Relaxed point defects in InTeLa2 (P4/mmm)

Each is one defect in a periodic cell, named by the atoms that it adds and removes. Nearby atoms may have rearranged, and its site needn't be the most stable one. Unless it was free, the lattice is the bulk crystal's, which may come from another functional.

One In vacancy (In15La32Te16), relaxed in r2SCAN:
63
Lattice="7.6418 7.6418 0 15.2836 0 0 15.2836 15.2836 -17.1445" pbc="T T T"
La 21.043 13.401 -14.947
La 24.808 13.401 -14.947
La 21.043 17.166 -14.947
La 24.808 17.166 -14.947
La 17.288 17.288 -14.947
La 28.562 17.288 -14.947
La 20.921 20.921 -14.947
La 24.93 20.921 -14.947
Te 15.284 15.284 -13.193
Te 11.463 11.463 -12.853
Te 15.284 11.47 -12.853
Te 19.105 11.463 -12.853
Te 19.097 15.284 -12.853
Te 26.754 15.284 -12.853
Te 30.567 19.097 -12.853
Te 22.925 15.284 -12.832
La 13.388 13.388 -10.801
La 17.179 13.388 -10.801
La 21.014 13.372 -10.78
La 24.837 13.372 -10.78
La 17.179 17.179 -10.801
La 21.014 17.195 -10.78
La 24.837 17.195 -10.78
La 28.671 17.179 -10.801
In 7.642 7.642 -8.572
In 11.436 7.642 -8.572
In 15.284 7.642 -8.572
In 19.132 7.642 -8.572
In 22.925 11.436 -8.572
In 11.463 11.463 -8.572
In 15.284 11.49 -8.572
In 19.105 11.463 -8.572
La 13.372 5.73 -6.364
La 17.195 5.73 -6.364
La 13.372 9.553 -6.364
La 17.195 9.553 -6.364
La 5.746 5.746 -6.344
La 9.538 5.746 -6.344
La 9.538 9.538 -6.344
La 21.03 9.538 -6.344
Te 7.642 3.828 -4.292
Te 11.455 7.642 -4.292
Te 15.284 7.642 -4.312
Te 19.112 7.642 -4.292
Te 11.463 11.463 -4.291
Te 19.105 11.463 -4.291
Te 22.925 11.455 -4.292
Te 7.642 7.642 -3.952
La 2.005 2.005 -2.197
La 13.279 2.005 -2.197
La 5.637 5.637 -2.197
La 9.647 5.637 -2.197
La 13.401 5.759 -2.197
La 17.166 5.759 -2.197
La 13.401 9.524 -2.197
La 17.166 9.524 -2.197
In 3.772 0 0
In 7.642 0 0
In 11.512 0 0
In 3.821 3.821 0
In 11.463 3.821 0
In 15.284 3.772 0
In 7.642 3.87 0
